Relaxed structures: Fm-3m Al(111) on C2/m AlNbO4(20-1)

12 cells of Al(111) on 3 of AlNbO4(20-1), with [3-2-1] along [1-12]; the film is strained by +3.9% and −2.6% in the plane and −0.1% along its normal. The learned potential PET-MAD placed the film on the substrate, for up to three pairs of terminations. DFT then relaxed up to 6 Å on each side of the interface, with the rest of the substrate held and the rest of the film rigid, and the same atoms of each slab alone.

The interface (Al96Nb24O96), relaxed in r2SCAN+rVV10:
216
Lattice="-1.8774 7.3836 0 -11.2646 0 0 0 0 48" pbc="T T F"
O -11.264 5.112 6.575
O -7.509 5.112 6.575
O -3.754 5.112 6.575
Nb -9.386 5.038 7.294
Nb -5.631 5.038 7.294
Nb -1.876 5.038 7.294
O -9.387 3.496 8.191
O -5.632 3.496 8.191
O -1.877 3.496 8.191
O -9.39 6.371 8.456
O -5.635 6.371 8.456
O -1.881 6.371 8.456
O -11.265 1.669 9.124
O -7.51 1.669 9.124
O -3.755 1.669 9.124
Al -9.387 2.072 9.344
Al -5.632 2.072 9.344
Al -1.877 2.072 9.344
Al -11.264 0.053 10.024
Al -7.509 0.053 10.024
Al -3.754 0.053 10.024
O -9.387 0.377 10.223
O -5.632 0.377 10.223
O -1.877 0.377 10.223
O -9.387 2.94 10.932
O -5.633 2.94 10.932
O -1.878 2.94 10.932
O -9.388 5.833 10.976
O -5.633 5.833 10.976
O -1.878 5.833 10.976
O -11.265 0.974 11.814
O -7.51 0.974 11.814
O -3.755 0.974 11.814
Nb -9.387 4.42 12.073
Nb -5.632 4.42 12.073
Nb -1.877 4.42 12.073
Nb -9.388 1.071 12.364
Nb -5.633 1.071 12.364
Nb -1.878 1.071 12.364
O -11.265 4.503 12.634
O -7.51 4.503 12.634
O -3.755 4.503 12.634
O -9.387 2.557 13.49
O -5.632 2.557 13.49
O -1.877 2.557 13.49
O -11.265 7.04 13.461
O -7.51 7.04 13.461
O -3.755 7.04 13.461
O -9.387 5.062 14.163
O -5.632 5.062 14.163
O -1.877 5.062 14.163
Al -11.265 5.431 14.34
Al -7.51 5.431 14.34
Al -3.755 5.431 14.34
Al -9.387 3.363 15.147
Al -5.632 3.363 15.147
Al -1.877 3.363 15.147
O -11.265 3.732 15.324
O -7.51 3.732 15.324
O -3.755 3.732 15.324
O -9.387 1.754 16.026
O -5.632 1.754 16.026
O -1.877 1.754 16.026
O -11.265 6.237 15.997
O -7.51 6.237 15.997
O -3.755 6.237 15.997
O -9.387 4.29 16.854
O -5.632 4.29 16.854
O -1.877 4.29 16.854
Nb -9.387 0.342 17.13
Nb -5.632 0.342 17.13
Nb -1.877 0.342 17.13
Nb -11.265 4.408 17.407
Nb -7.51 4.408 17.407
Nb -3.755 4.408 17.407
O -11.265 0.459 17.682
O -7.51 0.459 17.682
O -3.755 0.459 17.682
O -11.265 2.995 18.51
O -7.51 2.995 18.51
O -3.755 2.995 18.51
O -11.265 5.896 18.539
O -7.51 5.896 18.539
O -3.755 5.896 18.539
O -9.387 1.018 19.212
O -5.632 1.018 19.212
O -1.877 1.018 19.212
Al -11.265 1.387 19.389
Al -7.51 1.387 19.389
Al -3.755 1.387 19.389
Al -11.265 6.702 20.197
Al -7.51 6.702 20.197
Al -3.755 6.702 20.197
O -9.387 7.071 20.373
O -5.632 7.071 20.373
O -1.877 7.071 20.373
O -11.265 2.193 21.046
O -7.51 2.193 21.046
O -3.755 2.193 21.046
O -11.265 5.094 21.075
O -7.51 5.094 21.075
O -3.755 5.094 21.075
O -9.385 0.237 21.908
O -5.637 0.249 21.898
O -1.874 0.243 21.9
Nb -11.262 3.682 22.179
Nb -7.518 3.679 22.177
Nb -3.747 3.686 22.18
Nb -3.756 0.355 22.443
Nb -11.265 0.347 22.455
Nb -7.508 0.331 22.466
O -9.388 3.786 22.731
O -5.636 3.783 22.716
O -1.871 3.799 22.714
O -5.647 6.302 23.501
O -11.274 1.823 23.605
O -7.509 1.816 23.606
O -3.744 1.824 23.608
O -9.375 6.308 23.575
O -1.876 6.327 23.567
O -11.263 4.373 24.294
O -7.519 4.378 24.315
O -3.745 4.409 24.269
Al -9.401 4.693 24.539
Al -5.627 4.7 24.46
Al -1.866 4.731 24.514
Al -11.3 2.689 25.199
Al -7.475 2.687 25.198
Al -3.751 2.708 25.193
O -9.392 3.053 25.428
O -5.603 3.103 25.378
O -1.902 3.123 25.401
O -5.609 5.744 25.985
O -9.549 5.735 26.127
O -1.727 5.754 26.114
O -11.478 1.299 26.357
O -7.297 1.297 26.361
O -3.747 1.311 26.385
Nb -9.376 7.123 27.233
Nb -5.625 7.072 27.152
Nb -1.886 7.129 27.231
O -9.39 0.252 27.799
O -7.463 6.754 27.873
O -3.787 6.785 27.904
Al -9.464 1.186 29.442
Al -7.065 6.274 29.653
Al -4.166 6.311 29.679
Al -11.049 3.733 29.888
Al -8.289 3.724 29.9
Al -2.615 3.78 29.913
Al -5.448 3.874 29.861
Al -6.74 1.394 29.992
Al -3.89 1.37 29.98
Al -0.991 1.379 29.996
Al -12.636 6.154 30.03
Al -9.801 6.153 30.024
Al -5.619 7.058 32.147
Al -10.909 2.137 32.194
Al -8.117 2.159 32.205
Al -5.295 2.183 32.233
Al -2.501 2.164 32.239
Al -9.659 4.583 32.227
Al -6.859 4.63 32.174
Al -4.064 4.642 32.172
Al -1.222 4.602 32.231
Al -11.237 7.117 32.161
Al -8.4 7.069 32.175
Al -2.828 7.081 32.184
Al -10.799 0.552 34.518
Al -7.983 0.552 34.518
Al -5.167 0.552 34.518
Al -2.351 0.552 34.518
Al -9.548 3.013 34.518
Al -6.732 3.013 34.518
Al -3.915 3.013 34.518
Al -1.099 3.013 34.518
Al -11.112 5.474 34.518
Al -8.296 5.474 34.518
Al -5.48 5.474 34.518
Al -2.664 5.474 34.518
Al -9.443 1.372 36.811
Al -6.627 1.372 36.811
Al -3.811 1.372 36.811
Al -0.995 1.372 36.811
Al -11.008 3.834 36.811
Al -8.192 3.834 36.811
Al -5.376 3.834 36.811
Al -2.56 3.834 36.811
Al -12.573 6.295 36.811
Al -9.756 6.295 36.811
Al -6.94 6.295 36.811
Al -4.124 6.295 36.811
Al -10.862 2.199 39.096
Al -8.046 2.199 39.096
Al -5.23 2.199 39.096
Al -2.414 2.199 39.096
Al -12.427 4.66 39.096
Al -9.611 4.66 39.096
Al -6.795 4.66 39.096
Al -3.978 4.66 39.096
Al -11.175 7.122 39.096
Al -8.359 7.122 39.096
Al -5.543 7.122 39.096
Al -2.727 7.122 39.096
Al -10.739 0.562 41.408
Al -7.922 0.562 41.408
Al -5.106 0.562 41.408
Al -2.29 0.562 41.408
Al -9.487 3.023 41.408
Al -6.671 3.023 41.408
Al -3.855 3.023 41.408
Al -1.038 3.023 41.408
Al -11.051 5.485 41.408
Al -8.235 5.485 41.408
Al -5.419 5.485 41.408
Al -2.603 5.485 41.408

The strained slab of Fm-3m Al(111) alone (Al72), relaxed in r2SCAN+rVV10:
72
Lattice="-1.8774 7.3836 0 -11.2646 0 0 0 0 25.6" pbc="T T F"
Al -9.509 1.313 7.016
Al -6.693 1.313 7.016
Al -3.877 1.313 7.016
Al -1.061 1.313 7.016
Al -11.074 3.775 7.016
Al -8.258 3.775 7.016
Al -5.441 3.775 7.016
Al -2.625 3.775 7.016
Al -12.638 6.236 7.016
Al -9.822 6.236 7.016
Al -7.006 6.236 7.016
Al -4.19 6.236 7.016
Al -10.928 2.137 9.325
Al -8.112 2.137 9.325
Al -5.296 2.137 9.325
Al -2.48 2.137 9.325
Al -9.677 4.598 9.325
Al -6.861 4.598 9.325
Al -4.045 4.598 9.325
Al -1.228 4.598 9.325
Al -11.241 7.059 9.325
Al -8.425 7.059 9.325
Al -5.609 7.059 9.325
Al -2.793 7.059 9.325
Al -10.795 0.525 11.652
Al -7.978 0.525 11.652
Al -5.162 0.525 11.652
Al -2.346 0.525 11.652
Al -9.543 2.987 11.652
Al -6.727 2.987 11.652
Al -3.911 2.987 11.652
Al -1.095 2.987 11.652
Al -11.107 5.448 11.652
Al -8.291 5.448 11.652
Al -5.475 5.448 11.652
Al -2.659 5.448 11.652
Al -9.439 1.346 13.945
Al -6.623 1.346 13.945
Al -3.806 1.346 13.945
Al -0.99 1.346 13.945
Al -11.003 3.807 13.945
Al -8.187 3.807 13.945
Al -5.371 3.807 13.945
Al -2.555 3.807 13.945
Al -12.568 6.268 13.945
Al -9.752 6.268 13.945
Al -6.936 6.268 13.945
Al -4.119 6.268 13.945
Al -10.858 2.173 16.23
Al -8.041 2.173 16.23
Al -5.225 2.173 16.23
Al -2.409 2.173 16.23
Al -12.422 4.634 16.23
Al -9.606 4.634 16.23
Al -6.79 4.634 16.23
Al -3.974 4.634 16.23
Al -11.171 7.095 16.23
Al -8.354 7.095 16.23
Al -5.538 7.095 16.23
Al -2.722 7.095 16.23
Al -10.734 0.536 18.542
Al -7.918 0.536 18.542
Al -5.101 0.536 18.542
Al -2.285 0.536 18.542
Al -9.482 2.997 18.542
Al -6.666 2.997 18.542
Al -3.85 2.997 18.542
Al -1.034 2.997 18.542
Al -11.047 5.458 18.542
Al -8.23 5.458 18.542
Al -5.414 5.458 18.542
Al -2.598 5.458 18.542
